Relaxed structures: amorphous Hf70Sr30 oxide

A learned potential made each cell by melting and quenching, and DFT then relaxed it at 0 K.

A cell of the glass, with its volume free (Hf26O63Sr11), relaxed in r2SCAN+rVV10:
100
Lattice="11.2165 0 0 0 11.2165 0 0 0 11.2165" pbc="T T T"
O 0.218 2.059 0.238
Hf 1.676 6.153 0.189
Hf 3.295 8.996 0.191
O 6.505 4.482 0.323
O 3.604 5.412 0.588
O 3.212 2.446 0.861
O 1.465 4.16 0.866
Hf 5.436 6.024 1.105
O 6.813 1.453 1.167
Hf 10.695 3.751 1.235
O 5.015 8.108 1.241
Hf 7.624 3.258 1.321
Hf 8.371 0.131 1.41
Sr 10.166 7.955 1.402
O 7.119 9.759 1.351
O 2.19 7.712 1.479
O 0.081 5.848 1.634
O 2.787 10.272 1.607
Sr 1.634 1.012 2.022
O 9.034 4.793 1.984
O 9.253 1.992 2.077
O 10.037 10.382 2.109
Hf 3.187 4.024 2.264
O 6.939 6.887 2.398
O 4.966 4.788 2.703
Hf 6.168 8.822 3.047
Hf 2.378 8.887 3.145
O 0.017 3.45 3.178
O 7.439 3.495 3.334
O 0.402 8.427 3.488
O 3.213 2.599 3.622
O 2.195 5.336 3.639
Hf 8.058 5.661 3.58
O 4.387 9.397 3.573
Hf 0.028 5.482 3.73
O 9.649 6.817 3.83
O 7.402 10.247 3.876
Hf 10.826 10.247 3.911
Hf 9.283 2.629 4.037
O 1.609 10.672 4.031
O 10.565 1.068 4.36
Sr 5.449 3.627 4.763
O 9.58 4.492 4.753
O 6.561 7.952 4.901
O 2.688 7.973 4.992
Sr 1.451 2.431 5.166
O 7.342 5.218 5.402
O 9.729 9.736 5.454
O 0.682 5.525 5.641
Hf 2.726 6.142 5.578
Sr 3.572 10.339 5.631
O 8.132 2.306 5.75
Hf 7.664 9.597 5.785
O 4.613 5.706 6.083
Sr 10.476 7.546 6.264
O 5.255 2.205 6.6
O 10.729 3.199 6.639
Hf 6.486 6.697 6.608
O 5.884 10.482 6.557
Sr 10.189 0.836 6.707
Hf 8.759 4.145 6.809
O 2.284 0.824 6.945
O 8.143 7.952 6.939
O 2.493 3.654 7.018
O 8.219 10.994 7.243
Hf 6.903 1.263 7.403
O 1.959 6.516 7.498
Hf 0.692 4.542 7.748
Hf 3.679 2.129 7.848
O 10.023 5.433 7.814
O 5.31 7.792 7.82
O 0.404 9.227 7.826
O 7.218 5.177 7.854
O 3.147 9.596 8.007
O 8.464 2.406 8.348
Hf 5.214 9.717 8.372
Hf 1.6 10.934 8.611
O 5.386 0.774 8.672
O 10.929 0.392 8.906
Hf 1.609 7.98 8.863
Sr 4.314 5.645 8.95
O 0.326 3.055 9.128
Sr 9.375 9.565 9.115
O 7.009 9.547 9.246
O 3.939 3.277 9.442
O 2.586 1.193 9.551
O 1.795 4.964 9.634
Hf 9.996 1.912 9.886
Sr 8.279 5.678 9.941
O 0.346 7.242 10.246
O 3.048 7.366 10.165
O 1.763 9.698 10.214
Hf 2.073 3.052 10.412
O 4.822 9.85 10.437
O 6.057 6.751 10.471
O 8.979 0.35 10.795
O 8.565 7.976 10.845
Hf 6.669 8.596 10.936
Sr 4.87 1.106 11.013
O 9.165 3.477 11.023

A cell of the glass, with its volume free (Hf26O63Sr11), relaxed in r2SCAN+rVV10:
100
Lattice="11.2274 0 0 0 11.2274 0 0 0 11.2274" pbc="T T T"
O 3.28 10.912 0.053
O 6.382 10.737 0.303
Hf 11.147 2.08 0.372
Hf 5.208 4.575 0.469
Sr 6.738 7.979 0.621
O 1.998 2.081 0.945
O 10.317 8.992 0.856
O 3.863 6.171 1.01
O 10.851 3.981 1.267
Sr 2.004 4.54 1.427
O 9.371 6.404 1.411
O 4.723 1.286 1.505
Hf 4.715 10.526 1.557
O 2.201 8.082 1.679
Sr 1.044 10.222 1.673
Sr 8.403 3.597 1.767
O 6.456 5.071 2.001
O 10.305 1.452 2.112
O 4.164 3.677 2.078
O 4.975 8.575 2.132
Hf 9.743 8.086 2.427
Hf 3.17 1.836 2.741
O 7.871 8.63 2.702
Hf 3.686 7.281 2.791
O 3.001 11.066 2.875
O 6.894 2.588 3.4
Hf 5.591 4.081 3.517
O 1.337 5.346 3.531
O 10.5 9.987 3.48
O 1.674 2.742 3.613
O 5.532 10.654 3.63
Hf 9.801 0.591 3.82
O 9.352 4.406 3.843
O 7.936 0.142 3.898
O 4.294 5.701 4.016
O 10.921 7.507 4.035
Hf 11.166 3.795 4.081
O 4.476 2.37 4.273
O 2.715 7.887 4.495
Hf 7.111 9.341 4.452
Hf 6.18 1.104 4.626
O 5.736 7.961 4.907
O 10.761 1.931 4.994
Hf 1.267 6.536 5.095
Sr 3.451 10.126 5.069
O 6.169 4.734 5.443
O 8.691 8.425 5.389
Hf 10.617 9.12 5.399
Sr 2.871 3.693 5.518
Sr 9.069 5.915 5.613
O 1.03 10.409 5.64
O 0.244 4.791 5.787
Hf 4.883 6.471 5.907
O 9.726 10.973 6.03
O 7.243 2.144 6.103
O 4.762 0.627 6.177
O 6.993 10.628 6.154
O 2.894 5.962 6.361
O 0.202 7.666 6.528
Hf 0.316 0.774 6.695
O 2.005 1.884 6.846
Hf 8.234 0.687 7.156
Hf 6.464 3.699 7.218
O 4.564 7.952 7.36
O 4.546 3.229 7.503
Hf 3.785 1.293 7.728
O 9.946 1.799 7.716
O 6.01 5.726 7.71
Sr 2.15 8.303 7.738
O 8.423 4.645 7.779
O 3.192 10.561 8.105
Sr 5.736 9.915 8.318
O 0.381 10.769 8.288
O 7.388 2.355 8.622
Sr 2.057 4.235 8.887
O 7.901 11.033 8.941
Hf 9.277 3.118 9.115
Hf 4.98 6.966 9.084
Hf 7.893 6.085 9.184
O 6.987 7.9 9.169
O 3.082 6.405 9.256
O 5.138 0.999 9.395
O 2.518 1.646 9.433
O 9.641 6.893 9.676
Hf 1.874 10.906 9.703
Sr 10.018 9.483 9.801
O 11.115 3.483 9.93
O 1.522 8.908 10.061
Hf 7.034 1.101 10.385
O 6.185 5.799 10.397
O 8.646 4.624 10.46
O 4.461 8.316 10.457
O 3.629 3.812 10.639
O 8.996 1.895 10.777
O 0.304 0.244 10.902
Hf 3.932 1.83 10.923
O 1.073 6.061 10.98
Hf 2.578 7.477 11.007
O 6.076 2.765 11.169
Hf 10.377 5.584 11.163

A cell of the glass, with its volume free (Hf26O63Sr11), relaxed in r2SCAN+rVV10:
100
Lattice="11.2816 0 0 0 11.2816 0 0 0 11.2816" pbc="T T T"
O 7.285 0.526 0.075
O 1.88 1.094 0.261
O 10.679 2.945 0.284
O 4.168 4.396 0.515
O 7.17 8.901 0.789
O 10.378 0.144 0.895
O 4.626 10.301 0.923
O 3.411 7.422 1.025
Hf 8.564 10.497 1.056
Sr 8.614 6.863 1.244
O 5.815 6.394 1.329
Hf 0.298 4.38 1.418
Hf 5.151 8.427 1.442
O 2.043 3.29 1.639
Sr 1.105 8.297 1.614
O 11.068 6.292 1.893
O 9.714 8.933 1.9
O 6.752 3.91 1.954
Sr 3.37 0.734 2.075
O 9.677 4.102 2.444
Hf 5.013 4.907 2.516
O 8.599 11.133 2.894
Sr 10.286 1.591 2.958
O 4.332 2.906 3.19
O 5.235 8.434 3.43
Hf 7.949 4.235 3.505
O 0.656 4.416 3.477
O 5.774 0.19 3.628
O 8.545 6.241 3.598
O 1.433 1.595 3.659
Hf 2.332 3.394 3.73
O 2.689 10.102 3.684
O 3.315 5.346 3.816
Hf 9.594 9.59 3.828
Hf 10.524 5.906 3.89
O 6.134 5.007 4.157
O 10.968 8.055 4.276
O 7.528 2.465 4.397
Hf 4.631 10.061 4.43
Hf 5.537 1.959 4.489
O 10.919 10.995 4.629
O 8.099 8.888 4.773
Hf 1.728 0.087 4.992
O 3.786 0.753 5.063
O 9.656 4.507 5.275
Sr 6.794 6.883 5.398
O 0.494 6.13 5.553
O 2.377 3.672 5.74
Hf 2.65 5.782 5.751
O 2.484 7.701 6.145
Hf 0.516 8.318 6.203
O 5.134 9.769 6.291
O 5.453 2.638 6.417
O 1.434 10.026 6.464
O 1.677 1.301 6.735
Sr 8.17 2.845 6.668
O 4.346 5.712 6.76
Sr 7.561 9.673 6.84
Hf 10.672 5.24 7.003
O 6.911 4.817 7.138
O 9.056 6.344 7.22
Sr 10.785 0.261 7.325
O 10.107 9.226 7.284
O 8.312 0.551 7.371
Sr 4.23 0.752 7.454
O 10.757 3.201 7.524
Hf 1.678 3.046 7.636
Hf 5.099 4.218 7.733
O 1.505 5.109 7.659
O 0.318 7.389 8.016
Sr 3.997 8.508 8.102
O 6.762 7.619 8.182
O 3.456 3.187 8.71
Hf 7.787 5.84 8.651
O 6.438 10.286 9.142
O 6.153 1.582 9.151
O 10.62 5.258 9.169
Hf 7.861 0.533 9.313
Hf 10.432 8.715 9.256
O 3.755 10.703 9.329
O 3.096 6.614 9.419
O 9.764 1.359 9.524
O 1.024 2.437 9.533
O 8.318 3.93 9.456
O 5.747 5.178 9.507
Hf 1.154 6.231 9.534
O 0.225 10.384 9.515
Hf 10.234 3.365 9.65
O 8.658 7.228 10.023
Hf 7.104 8.583 9.97
O 8.831 9.904 10.022
Hf 5.08 0.062 10.535
O 5.281 7.994 10.507
O 0.344 7.734 10.602
Hf 0.174 0.723 10.664
Hf 4.361 6.201 10.874
Hf 2.676 2.921 10.96
Sr 6.4 3.186 11.021
O 1.429 4.798 10.963
O 4.349 1.793 11.264

A cell of the glass, with its volume free (Hf26O63Sr11), relaxed in r2SCAN+rVV10:
100
Lattice="11.1941 0 0 0 11.1941 0 0 0 11.1941" pbc="T T T"
O 10.461 1.735 0.109
O 2.987 4.86 0.074
Hf 4.304 6.41 0.276
O 5.477 4.685 0.555
Hf 9.71 6.579 0.775
O 3.613 10.163 0.761
O 0.624 6.54 0.907
O 7.958 5.751 1.041
O 5.79 7.441 1.293
O 7.685 1.794 1.352
Hf 5.515 9.451 1.366
O 9.575 10.556 1.421
O 1.318 0.483 1.578
O 4.307 2.252 1.575
O 3.222 7.524 1.633
Sr 1.103 9.02 1.577
Sr 1.189 3.725 1.749
Hf 9.434 1.302 1.871
Hf 3.335 0.585 2.006
O 10.086 7.887 2.41
O 10.068 5.267 2.511
Hf 6.688 5.926 2.519
O 7.124 9.471 2.699
O 4.945 10.774 2.884
O 10.418 2.721 2.994
Hf 9.195 9.616 3.106
Sr 6.129 2.11 3.188
O 4.816 5.51 3.242
O 1.846 5.444 3.276
Hf 3.318 6.822 3.424
O 7.387 4.232 3.481
Hf 0.102 6.432 3.614
O 9.067 0.49 3.743
O 2.933 1.235 3.863
O 11.115 9.939 3.883
Hf 9.348 4.107 4.086
O 7.383 6.95 4.083
O 1.605 7.895 4.059
Sr 0.491 1.077 4.298
O 4.502 8.235 4.344
Hf 6.125 9.741 4.52
O 6.597 0.43 4.882
O 10.941 4.989 4.93
O 8.259 9.55 5.123
O 10.326 7.593 5.265
O 8.901 2.586 5.438
Sr 5.887 4.972 5.456
Hf 0.681 9.022 5.487
Hf 8.41 0.568 5.708
Hf 3.546 0.963 5.807
O 4.878 2.639 5.836
O 4.544 10.371 5.836
Hf 8.282 7.521 5.868
O 1.89 10.583 5.886
O 8.51 5.282 6.025
O 10.314 0.271 6.291
O 1.694 1.757 6.415
O 6.34 8.335 6.376
Hf 4.186 8.436 6.419
O 4.34 6.356 6.643
O 2.139 7.99 6.802
Hf 8.51 3.5 7.241
Sr 11.005 6.006 7.161
O 7.399 1.629 7.306
Hf 0.712 0.268 7.432
O 0.171 9.398 7.604
O 6.663 4.249 7.661
O 3.997 1.243 7.789
Hf 5.57 2.512 7.819
O 8.907 7.611 7.79
O 10.427 3.785 7.856
O 1.932 5.36 8.345
Sr 2.116 2.998 8.363
O 4.031 8.847 8.394
Hf 3.844 5.915 8.469
Hf 1.904 8.689 8.741
O 4.288 3.98 8.861
O 8.623 10.227 8.866
O 0.201 1.489 8.992
Sr 6.765 8.532 9.002
O 1.997 10.742 8.972
O 0.362 7.363 9.214
Hf 9.943 8.861 9.219
O 8.412 3.03 9.347
O 5.355 6.562 9.711
Sr 4.264 11.053 9.703
Hf 10.341 3.233 9.81
O 5.62 2.033 9.901
O 2.829 7.161 10.023
Sr 7.261 5.006 10.105
Sr 7.766 0.776 10.262
Hf 1.172 5.791 10.326
O 0.97 3.776 10.449
O 10.096 5.216 10.424
O 0.286 9.796 10.479
Hf 0.953 0.546 10.702
O 2.743 1.663 10.696
O 8.957 7.89 10.656
O 6.214 10.079 10.876
Hf 4.309 3.167 10.988

A cell of the glass, with its volume free (Hf26O63Sr11), relaxed in r2SCAN+rVV10:
100
Lattice="11.2563 0 0 0 11.2563 0 0 0 11.2563" pbc="T T T"
Hf 7.953 0.444 0.077
O 9.989 11.176 0.077
O 2.926 3.279 0.333
Sr 5.212 9.491 0.453
O 7.438 4.48 0.61
Sr 2.04 7.757 0.71
O 1.451 5.36 0.797
O 6.195 6.97 0.93
O 7.751 9.848 0.924
O 3.791 0.449 1
Sr 1.196 0.965 0.992
O 8.214 2.009 1.173
Hf 8.183 6.246 1.172
Hf 9.933 9.387 1.189
O 5.442 2.598 1.424
O 10.966 7.654 1.438
Hf 2.173 4.021 2.137
O 4.005 8.251 2.11
O 0.421 10.111 2.128
O 0.344 3.011 2.205
O 9.745 5.261 2.212
Hf 7.17 3.344 2.311
O 5.77 10.786 2.487
O 8.623 7.817 2.582
Hf 4.593 1.235 2.717
Hf 5.117 6.754 2.678
O 3.632 5.352 2.834
O 2.828 2.195 2.87
O 6.964 5.481 2.998
O 9.22 10.363 2.952
Hf 7.307 9.765 3.13
Hf 11.075 6.818 3.252
Hf 10.401 3.786 3.582
O 1.667 7.454 3.675
O 6.057 2.364 3.809
O 8.557 3.136 3.762
O 0.896 5.038 3.764
O 6.327 8.079 3.804
Hf 10.964 10.309 4.014
O 11.018 1.034 4.273
Hf 8.023 6.706 4.279
Sr 3.433 9.338 4.262
O 10.543 8.275 4.637
O 4.279 0.609 4.726
O 9.729 5.753 4.733
Hf 2.606 5.893 4.792
O 4.303 7.045 4.844
O 7.01 10.871 4.822
Sr 2.083 1.809 5.121
O 1.379 10.271 5.215
O 2.9 4.035 5.349
Hf 5.995 1.369 5.513
O 10.56 3.205 5.678
O 6.877 5.849 5.689
O 7.906 8.225 5.822
O 9.65 10.458 5.766
Hf 9.978 1.266 5.991
Hf 5.718 7.35 6.247
Sr 8.172 4.045 6.327
O 8.074 1.467 6.426
Hf 9.816 8.408 6.55
O 2.228 6.337 6.742
Hf 7.429 10.253 6.706
O 5.942 2.872 6.835
O 5.745 9.201 6.924
Sr 0.297 4.904 7.059
Hf 1.429 10.218 7.207
O 2.488 0.647 7.262
O 2.891 8.973 7.379
O 6.135 0.368 7.476
Sr 3.998 4.153 7.493
O 11.004 0.833 7.631
O 9.913 6.723 7.628
O 4.966 6.525 7.844
O 11.147 9.105 7.875
O 8.717 9.575 8.072
O 1.822 3.465 8.277
Hf 6.863 2.027 8.596
Hf 3.011 7.265 8.611
Sr 4.328 10.536 8.577
O 8.104 3.528 8.679
Hf 1.446 1.568 8.849
Hf 10.181 10.571 9.284
O 8.552 0.799 9.412
O 0.936 10.862 9.44
O 5.403 3.117 9.542
Hf 10.507 7.03 9.521
O 11.115 5.081 9.557
O 3.296 5.434 9.607
O 1.262 7.309 9.617
O 3.172 1.173 9.718
O 3.901 8.432 9.967
Sr 5.871 5.495 10.094
Hf 1.664 4.416 10.267
O 6.102 0.674 10.409
O 0.576 2.532 10.415
O 10.123 8.868 10.422
O 8.9 6.411 10.612
Sr 9.522 3.594 10.666
Hf 4.453 1.985 10.971
